Relaxed surfaces of NbVO5 (P4/n)

Miller indices refer to the conventional cell with roughly a = 6.5 Å, c = 4.1 Å. A slab's termination, or an adsorbate's site, needn't be the most stable one. Unless it was free, the lattice is the bulk crystal's, which may come from another functional.

A (001) slab with H added as an adsorbate (1 H, 6 Nb, 30 O and 6 V atoms), relaxed in r2SCAN+rVV10 with the first 22 atoms held:
43
Lattice="6.6343 0 0 0 6.6343 0 0 0 28.9372" pbc="T T F"
O 1.659 1.659 5.988
Nb 1.659 1.659 7.675
O 3.632 1.388 8.029
O 6.319 1.929 8.029
O 1.929 3.632 8.029
O 1.388 6.319 8.029
V 4.976 1.659 9.009
V 1.659 4.976 9.009
O 5.246 0.234 9.948
O 4.705 3.083 9.948
O 0.234 4.705 9.948
O 3.083 5.246 9.948
O 1.659 1.659 10.157
Nb 4.976 4.976 10.451
Nb 1.659 1.659 11.904
O 3.611 1.37 12.237
O 6.341 1.947 12.237
O 1.947 3.611 12.237
O 4.976 4.976 12.198
O 1.37 6.341 12.237
V 4.976 1.659 13.219
V 1.659 4.976 13.219
O 5.249 0.277 14.206
O 1.659 1.669 14.189
O 4.7 3.04 14.205
O 0.276 4.7 14.202
O 3.041 5.25 14.204
Nb 4.976 4.975 14.523
Nb 1.656 1.671 15.928
O 4.978 4.969 16.34
O 6.394 1.916 16.446
O 1.908 3.564 16.43
O 1.399 6.408 16.417
O 3.549 1.412 16.452
V 1.658 4.993 17.349
V 4.97 1.685 17.374
O 3.028 5.251 18.33
O 5.219 0.316 18.4
O 4.724 3.045 18.357
O 0.297 4.755 18.356
Nb 4.986 5.027 18.49
O 4.938 4.889 20.364
H 4.738 4.182 20.98

A (001) slab with H added as an adsorbate (1 H, 6 Nb, 30 O and 6 V atoms, net moment 0.5 μB), relaxed in r2SCAN+rVV10 with the first 22 atoms held:
43
Lattice="6.6343 0 0 0 6.6343 0 0 0 28.9372" pbc="T T F"
O 1.659 1.659 5.988
Nb 1.659 1.659 7.675
O 3.632 1.388 8.029
O 6.319 1.929 8.029
O 1.929 3.632 8.029
O 1.388 6.319 8.029
V 4.976 1.659 9.009
V 1.659 4.976 9.009
O 5.246 0.234 9.948
O 4.705 3.083 9.948
O 0.234 4.705 9.948
O 3.083 5.246 9.948
O 1.659 1.659 10.157
Nb 4.976 4.976 10.451
Nb 1.659 1.659 11.904
O 3.611 1.37 12.237
O 6.341 1.947 12.237
O 1.947 3.611 12.237
O 4.976 4.976 12.198
O 1.37 6.341 12.237
V 4.976 1.659 13.219
V 1.659 4.976 13.219
O 5.25 0.277 14.205
O 1.659 1.669 14.188
O 4.7 3.04 14.205
O 0.276 4.7 14.202
O 3.04 5.25 14.204
Nb 4.976 4.975 14.522
Nb 1.656 1.672 15.928
O 4.979 4.969 16.339
O 6.395 1.916 16.447
O 1.909 3.565 16.427
O 1.398 6.407 16.414
O 3.546 1.41 16.452
V 1.657 4.993 17.347
V 4.969 1.685 17.375
O 3.027 5.252 18.329
O 5.217 0.314 18.401
O 4.723 3.046 18.357
O 0.296 4.751 18.352
Nb 4.983 5.026 18.491
O 4.952 4.89 20.365
H 4.833 4.162 20.978

A (001) slab (6 Nb, 30 O and 6 V atoms), relaxed in HSE06+D4 with the first 22 atoms held:
42
Lattice="6.6343 0 0 0 6.6343 0 0 0 28.9372" pbc="T T F"
O 1.659 1.659 5.988
Nb 1.659 1.659 7.675
O 3.632 1.388 8.029
O 6.319 1.929 8.029
O 1.929 3.632 8.029
O 1.388 6.319 8.029
V 4.976 1.659 9.009
V 1.659 4.976 9.009
O 5.246 0.234 9.948
O 4.705 3.083 9.948
O 0.234 4.705 9.948
O 3.083 5.246 9.948
O 1.659 1.659 10.157
Nb 4.976 4.976 10.451
Nb 1.659 1.659 11.904
O 3.611 1.37 12.237
O 6.341 1.947 12.237
O 1.947 3.611 12.237
O 4.976 4.976 12.198
O 1.37 6.341 12.237
V 4.976 1.659 13.219
V 1.659 4.976 13.219
O 5.239 0.295 14.18
O 4.713 3.022 14.18
O 0.295 4.713 14.18
O 3.022 5.239 14.18
O 1.659 1.659 14.265
Nb 4.976 4.976 14.503
Nb 1.659 1.659 15.995
O 4.976 4.976 16.231
O 3.549 1.446 16.503
O 6.403 1.871 16.503
O 1.871 3.549 16.503
O 1.446 6.403 16.503
V 4.976 1.659 17.429
V 1.659 4.976 17.429
O 5.191 0.314 18.396
O 4.761 3.003 18.396
O 0.314 4.761 18.396
O 3.003 5.191 18.396
Nb 4.976 4.976 18.756
O 4.976 4.976 20.427

A (001) slab with H added as an adsorbate (1 H, 6 Nb, 30 O and 6 V atoms, net moment 1 μB), relaxed in HSE06+D4 with the first 22 atoms held:
43
Lattice="6.6343 0 0 0 6.6343 0 0 0 28.9372" pbc="T T F"
O 1.659 1.659 5.988
Nb 1.659 1.659 7.675
O 3.632 1.388 8.029
O 6.319 1.929 8.029
O 1.929 3.632 8.029
O 1.388 6.319 8.029
V 4.976 1.659 9.009
V 1.659 4.976 9.009
O 5.246 0.234 9.948
O 4.705 3.083 9.948
O 0.234 4.705 9.948
O 3.083 5.246 9.948
O 1.659 1.659 10.157
Nb 4.976 4.976 10.451
Nb 1.659 1.659 11.904
O 3.611 1.37 12.237
O 6.341 1.947 12.237
O 1.947 3.611 12.237
O 4.976 4.976 12.198
O 1.37 6.341 12.237
V 4.976 1.659 13.219
V 1.659 4.976 13.219
O 5.219 0.282 14.189
O 1.659 1.659 14.213
O 4.732 3.035 14.191
O 0.278 4.73 14.183
O 3.039 5.22 14.183
Nb 4.976 4.975 14.509
Nb 1.661 1.66 15.937
O 4.976 4.977 16.29
O 1.857 3.568 16.436
O 1.458 6.385 16.436
O 3.518 1.468 16.471
O 6.434 1.849 16.474
V 4.976 1.666 17.352
V 1.658 4.977 17.353
O 5.169 0.258 18.335
O 4.776 3.071 18.323
O 0.3 4.771 18.337
O 3.014 5.182 18.336
Nb 4.977 4.99 18.508
O 4.972 4.956 20.387
H 4.891 4.189 20.957
